Relaxed structures from a DFT study of BI3 adsorbed on Mo(110) precovered with 23.2 B per nm²

They can include metastable forms and reference structures, such as a clean host or a free molecule. Learned potentials proposed many of the starting structures, and made any amorphous part.

A slab (B27I3Mo64), relaxed in rev-vdW-DF2 with the first 32 atoms held:
94
Lattice="10.9074 0 0 -3.6358 10.2836 0 0 0 25" pbc="T T F"
Mo 0 0 6
Mo 2.727 0 6
Mo 5.454 0 6
Mo 8.181 0 6
Mo -0.909 2.571 6
Mo 1.818 2.571 6
Mo 4.545 2.571 6
Mo 7.272 2.571 6
Mo -1.818 5.142 6
Mo 0.909 5.142 6
Mo 3.636 5.142 6
Mo 6.363 5.142 6
Mo -2.727 7.713 6
Mo 0 7.713 6
Mo 2.727 7.713 6
Mo 5.454 7.713 6
Mo 0.909 1.285 8.226
Mo 3.636 1.285 8.226
Mo 6.363 1.285 8.226
Mo 9.089 1.285 8.226
Mo 0 3.856 8.226
Mo 2.727 3.856 8.226
Mo 5.454 3.856 8.226
Mo 8.181 3.856 8.226
Mo -0.909 6.427 8.226
Mo 1.818 6.427 8.226
Mo 4.545 6.427 8.226
Mo 7.272 6.427 8.226
Mo -1.818 8.998 8.226
Mo 0.909 8.998 8.226
Mo 3.636 8.998 8.226
Mo 6.363 8.998 8.226
Mo 4.557 2.59 10.311
Mo 6.355 5.126 10.319
Mo -2.712 7.735 10.305
Mo -0.935 10.26 10.302
Mo 10.886 0.014 10.524
Mo 1.747 2.598 10.481
Mo 7.289 2.562 10.538
Mo -1.762 5.086 10.473
Mo 3.588 5.182 10.486
Mo 0.059 7.668 10.476
Mo 5.403 7.767 10.468
Mo 1.888 10.255 10.467
Mo 8.18 0.015 10.594
Mo 9.99 2.565 10.603
Mo 0.899 5.124 10.563
Mo 2.736 7.729 10.561
Mo 3.625 1.237 12.236
Mo 7.301 6.465 12.256
Mo 5.317 3.957 12.503
Mo -1.686 8.911 12.478
Mo 2.768 3.679 12.814
Mo -1.037 6.431 12.789
Mo 1.913 6.397 12.826
Mo 4.72 6.442 12.808
Mo 6.489 8.948 12.821
Mo 0.863 9.105 12.802
Mo 1.02 1.182 12.88
Mo 9.077 1.287 12.915
Mo 6.249 1.409 12.887
Mo -0.02 3.848 12.947
Mo 8.036 3.921 12.872
Mo 3.65 9.038 12.883
B 4.503 2.433 13.98
B 6.479 5.236 13.984
B 2.712 0.083 14.057
B 8.074 7.721 14.074
B 2.887 1.825 14.301
B 0.497 7.37 14.288
B -2.665 9.574 14.337
B 4.375 0.686 14.37
B 6.26 3.282 14.436
B 1.572 4.718 14.412
B 8.068 5.951 14.397
B 6.487 6.968 14.372
B 10.495 0.27 14.534
B -0.264 2.073 14.535
B 7.687 2.275 14.507
B 3.208 5.429 14.489
B 0.195 5.697 14.531
B 3.417 7.252 14.472
B 5.062 8.015 14.504
B 2.009 8.196 14.537
B 2.212 10.007 14.531
B 7.474 0.481 14.599
B 1.417 2.832 14.589
B 9.291 3.084 14.618
B -1.449 4.885 14.55
B 5.228 9.783 14.583
B 3.485 5.042 16.137
I 5.513 3.822 16.573
I 1.748 3.295 16.835
I 3.342 6.497 17.764

A slab (B27I3Mo64), relaxed in rev-vdW-DF2 with the first 32 atoms held:
94
Lattice="10.9074 0 0 -3.6358 10.2836 0 0 0 25" pbc="T T F"
Mo 0 0 6
Mo 2.727 0 6
Mo 5.454 0 6
Mo 8.181 0 6
Mo -0.909 2.571 6
Mo 1.818 2.571 6
Mo 4.545 2.571 6
Mo 7.272 2.571 6
Mo -1.818 5.142 6
Mo 0.909 5.142 6
Mo 3.636 5.142 6
Mo 6.363 5.142 6
Mo -2.727 7.713 6
Mo 0 7.713 6
Mo 2.727 7.713 6
Mo 5.454 7.713 6
Mo 0.909 1.285 8.226
Mo 3.636 1.285 8.226
Mo 6.363 1.285 8.226
Mo 9.089 1.285 8.226
Mo 0 3.856 8.226
Mo 2.727 3.856 8.226
Mo 5.454 3.856 8.226
Mo 8.181 3.856 8.226
Mo -0.909 6.427 8.226
Mo 1.818 6.427 8.226
Mo 4.545 6.427 8.226
Mo 7.272 6.427 8.226
Mo -1.818 8.998 8.226
Mo 0.909 8.998 8.226
Mo 3.636 8.998 8.226
Mo 6.363 8.998 8.226
Mo 4.557 2.59 10.311
Mo 6.356 5.126 10.319
Mo -2.712 7.735 10.305
Mo -0.936 10.26 10.302
Mo 10.885 0.014 10.525
Mo 1.747 2.598 10.482
Mo 7.289 2.562 10.539
Mo -1.762 5.086 10.473
Mo 3.587 5.182 10.485
Mo 0.059 7.669 10.475
Mo 5.403 7.767 10.468
Mo 1.888 10.255 10.467
Mo 8.18 0.015 10.594
Mo 9.99 2.565 10.603
Mo 0.899 5.124 10.563
Mo 2.736 7.729 10.561
Mo 3.625 1.237 12.236
Mo 7.3 6.465 12.256
Mo 5.318 3.956 12.502
Mo -1.686 8.911 12.478
Mo 2.769 3.68 12.815
Mo -1.037 6.43 12.789
Mo 1.913 6.398 12.825
Mo 4.719 6.441 12.809
Mo 6.489 8.948 12.822
Mo 0.864 9.105 12.801
Mo 1.021 1.181 12.88
Mo 9.077 1.287 12.915
Mo 6.25 1.41 12.888
Mo -0.02 3.848 12.947
Mo 8.036 3.922 12.874
Mo 3.651 9.038 12.883
B 4.503 2.433 13.98
B 6.479 5.236 13.984
B 2.713 0.083 14.057
B 8.074 7.721 14.074
B 2.888 1.826 14.3
B 0.497 7.371 14.287
B -2.664 9.574 14.337
B 4.375 0.686 14.369
B 6.26 3.282 14.436
B 1.572 4.719 14.412
B 8.067 5.951 14.396
B 6.487 6.968 14.372
B 10.495 0.27 14.534
B -0.263 2.073 14.536
B 7.688 2.275 14.507
B 3.208 5.43 14.489
B 0.194 5.698 14.532
B 3.416 7.253 14.472
B 5.062 8.015 14.504
B 2.009 8.197 14.537
B 2.212 10.007 14.531
B 7.474 0.481 14.599
B 1.418 2.833 14.589
B 9.292 3.084 14.619
B -1.448 4.885 14.55
B 5.228 9.783 14.583
B 3.48 5.04 16.137
I 5.511 3.818 16.572
I 1.749 3.302 16.835
I 3.345 6.5 17.76

A slab (B27I3Mo64), relaxed in rev-vdW-DF2 with the first 32 atoms held:
94
Lattice="10.9074 0 0 -3.6358 10.2836 0 0 0 25" pbc="T T F"
Mo 0 0 6
Mo 2.727 0 6
Mo 5.454 0 6
Mo 8.181 0 6
Mo -0.909 2.571 6
Mo 1.818 2.571 6
Mo 4.545 2.571 6
Mo 7.272 2.571 6
Mo -1.818 5.142 6
Mo 0.909 5.142 6
Mo 3.636 5.142 6
Mo 6.363 5.142 6
Mo -2.727 7.713 6
Mo 0 7.713 6
Mo 2.727 7.713 6
Mo 5.454 7.713 6
Mo 0.909 1.285 8.226
Mo 3.636 1.285 8.226
Mo 6.363 1.285 8.226
Mo 9.089 1.285 8.226
Mo 0 3.856 8.226
Mo 2.727 3.856 8.226
Mo 5.454 3.856 8.226
Mo 8.181 3.856 8.226
Mo -0.909 6.427 8.226
Mo 1.818 6.427 8.226
Mo 4.545 6.427 8.226
Mo 7.272 6.427 8.226
Mo -1.818 8.998 8.226
Mo 0.909 8.998 8.226
Mo 3.636 8.998 8.226
Mo 6.363 8.998 8.226
Mo 4.551 2.595 10.313
Mo 6.352 5.121 10.313
Mo -2.712 7.728 10.317
Mo -0.927 10.27 10.323
Mo 10.898 0.007 10.525
Mo 1.757 2.608 10.476
Mo 7.291 2.558 10.525
Mo -1.768 5.082 10.473
Mo 3.576 5.185 10.491
Mo 0.05 7.679 10.477
Mo 5.406 7.756 10.469
Mo 1.883 10.259 10.465
Mo 8.191 0.008 10.587
Mo 9.992 2.557 10.594
Mo 0.897 5.125 10.555
Mo 2.74 7.732 10.552
Mo 3.645 1.301 12.285
Mo 7.27 6.416 12.281
Mo 5.345 3.946 12.483
Mo -1.668 8.899 12.502
Mo 6.26 1.382 12.806
Mo 2.794 3.748 12.849
Mo -1.077 6.419 12.79
Mo 4.667 6.406 12.817
Mo 1.775 6.51 12.785
Mo 6.494 8.925 12.808
Mo 0.865 9.169 12.802
Mo 1.045 1.182 12.854
Mo 9.069 1.251 12.91
Mo -0.012 3.835 12.934
Mo 8.059 3.92 12.882
Mo 3.672 9.021 12.876
B 2.725 0.104 14.071
B 4.581 2.468 14.086
B 6.465 5.173 14.063
B 8.069 7.689 14.07
B 6.278 3.242 14.333
B 3.141 5.521 14.288
B -2.658 9.575 14.338
B 4.392 0.708 14.396
B 2.908 1.862 14.378
B -0.254 2.038 14.44
B 0.213 5.632 14.447
B 8.05 5.923 14.389
B 6.473 6.939 14.401
B 0.395 7.441 14.399
B 10.504 0.255 14.508
B 7.647 2.265 14.527
B 1.629 4.744 14.456
B 3.416 7.21 14.527
B 5.077 8.004 14.519
B 2.066 8.214 14.465
B 2.231 10.019 14.49
B 7.477 0.479 14.563
B 1.431 2.832 14.604
B 9.277 3.03 14.609
B -1.412 4.865 14.634
B 5.234 9.767 14.57
B -1.296 3.89 16.104
I -0.001 7.768 16.551
I 0.862 3.222 16.876
I 8.32 4.162 17.796

A slab (B27I3Mo64), relaxed in rev-vdW-DF2 with the first 32 atoms held:
94
Lattice="10.9074 0 0 -3.6358 10.2836 0 0 0 25" pbc="T T F"
Mo 0 0 6
Mo 2.727 0 6
Mo 5.454 0 6
Mo 8.181 0 6
Mo -0.909 2.571 6
Mo 1.818 2.571 6
Mo 4.545 2.571 6
Mo 7.272 2.571 6
Mo -1.818 5.142 6
Mo 0.909 5.142 6
Mo 3.636 5.142 6
Mo 6.363 5.142 6
Mo -2.727 7.713 6
Mo 0 7.713 6
Mo 2.727 7.713 6
Mo 5.454 7.713 6
Mo 0.909 1.285 8.226
Mo 3.636 1.285 8.226
Mo 6.363 1.285 8.226
Mo 9.089 1.285 8.226
Mo 0 3.856 8.226
Mo 2.727 3.856 8.226
Mo 5.454 3.856 8.226
Mo 8.181 3.856 8.226
Mo -0.909 6.427 8.226
Mo 1.818 6.427 8.226
Mo 4.545 6.427 8.226
Mo 7.272 6.427 8.226
Mo -1.818 8.998 8.226
Mo 0.909 8.998 8.226
Mo 3.636 8.998 8.226
Mo 6.363 8.998 8.226
Mo 4.557 2.583 10.319
Mo 6.349 5.124 10.311
Mo -2.713 7.746 10.302
Mo -0.925 10.262 10.305
Mo 10.887 0.016 10.525
Mo 1.751 2.6 10.469
Mo 7.286 2.557 10.538
Mo -1.767 5.085 10.467
Mo 3.583 5.174 10.486
Mo 0.061 7.672 10.475
Mo 5.405 7.77 10.482
Mo 1.889 10.249 10.473
Mo 8.183 0.01 10.603
Mo 9.985 2.567 10.593
Mo 0.897 5.128 10.561
Mo 2.74 7.729 10.563
Mo 7.314 6.453 12.236
Mo 3.611 1.246 12.256
Mo 5.315 3.95 12.501
Mo -1.691 8.902 12.478
Mo 0.999 1.183 12.822
Mo 2.773 3.688 12.809
Mo 1.878 6.347 12.825
Mo -1.024 6.434 12.801
Mo 4.725 6.446 12.816
Mo 0.865 9.117 12.788
Mo 9.084 1.296 12.915
Mo 6.254 1.4 12.874
Mo -0.032 3.829 12.883
Mo 8.027 3.922 12.888
Mo 6.498 8.927 12.88
Mo 3.638 9.019 12.947
B 4.495 2.43 13.984
B 6.478 5.227 13.98
B 2.684 0.098 14.074
B 8.098 7.698 14.058
B 6.513 6.952 14.3
B 0.489 7.358 14.287
B -2.642 9.604 14.337
B 4.351 0.694 14.397
B 2.866 1.845 14.372
B 6.264 3.288 14.436
B 8.083 5.93 14.37
B 3.346 7.229 14.412
B 10.516 0.299 14.534
B 7.69 2.277 14.507
B 1.403 2.84 14.503
B 1.573 4.645 14.472
B -1.425 4.863 14.531
B 3.223 5.45 14.491
B 0.213 5.658 14.537
B 1.965 8.202 14.533
B 5.23 9.841 14.536
B 2.183 10.021 14.55
B 7.463 0.495 14.618
B -0.209 2.094 14.583
B 9.31 3.076 14.598
B 5.074 8.003 14.588
B 3.682 5.323 16.139
I 5.509 3.81 16.573
I 4.743 7.533 16.834
I 2.259 4.965 17.762

A slab (B26Mo64), relaxed in rev-vdW-DF2 with the first 32 atoms held:
90
Lattice="10.9074 0 0 -3.6358 10.2836 0 0 0 25" pbc="T T F"
Mo 0 0 6
Mo 2.727 0 6
Mo 5.454 0 6
Mo 8.181 0 6
Mo -0.909 2.571 6
Mo 1.818 2.571 6
Mo 4.545 2.571 6
Mo 7.272 2.571 6
Mo -1.818 5.142 6
Mo 0.909 5.142 6
Mo 3.636 5.142 6
Mo 6.363 5.142 6
Mo -2.727 7.713 6
Mo 0 7.713 6
Mo 2.727 7.713 6
Mo 5.454 7.713 6
Mo 0.909 1.285 8.226
Mo 3.636 1.285 8.226
Mo 6.363 1.285 8.226
Mo 9.089 1.285 8.226
Mo 0 3.856 8.226
Mo 2.727 3.856 8.226
Mo 5.454 3.856 8.226
Mo 8.181 3.856 8.226
Mo -0.909 6.427 8.226
Mo 1.818 6.427 8.226
Mo 4.545 6.427 8.226
Mo 7.272 6.427 8.226
Mo -1.818 8.998 8.226
Mo 0.909 8.998 8.226
Mo 3.636 8.998 8.226
Mo 6.363 8.998 8.226
Mo 4.554 2.593 10.321
Mo 6.345 5.126 10.321
Mo -2.71 7.729 10.321
Mo -0.919 10.263 10.321
Mo 10.891 0.012 10.524
Mo 1.753 2.601 10.473
Mo 7.288 2.56 10.525
Mo -1.768 5.091 10.473
Mo 0.89 5.115 10.531
Mo 3.586 5.178 10.476
Mo 0.05 7.678 10.477
Mo 2.746 7.74 10.531
Mo 5.404 7.764 10.472
Mo 1.882 10.254 10.473
Mo 8.191 0.015 10.601
Mo 9.988 2.556 10.602
Mo 3.637 1.286 12.285
Mo 7.272 6.428 12.285
Mo 5.314 3.956 12.51
Mo -1.68 8.901 12.507
Mo 1.818 6.428 12.681
Mo 1.01 1.185 12.811
Mo 6.262 1.387 12.812
Mo 2.775 3.718 12.817
Mo 8.052 3.918 12.812
Mo -1.055 6.429 12.821
Mo 4.691 6.428 12.818
Mo 6.491 8.938 12.812
Mo 0.858 9.136 12.822
Mo -0.012 3.842 12.911
Mo 3.647 9.015 12.911
Mo 9.09 1.286 12.963
B 2.705 0.116 14.069
B 4.566 2.455 14.071
B 6.479 5.161 14.071
B 8.064 7.695 14.07
B 6.302 3.256 14.338
B 3.124 5.504 14.265
B 0.513 7.351 14.267
B -2.667 9.599 14.336
B 4.38 0.709 14.404
B 2.892 1.863 14.403
B 8.063 5.918 14.404
B 6.48 6.938 14.403
B 10.512 0.28 14.536
B 7.666 2.292 14.537
B 1.418 2.83 14.511
B 1.623 4.687 14.523
B -1.441 4.851 14.512
B 0.243 5.663 14.525
B 3.394 7.192 14.524
B 5.076 8.004 14.511
B 2.014 8.167 14.525
B 2.217 10.025 14.511
B 7.47 0.475 14.573
B -0.198 2.096 14.573
B 9.314 3.083 14.574
B 5.229 9.772 14.573
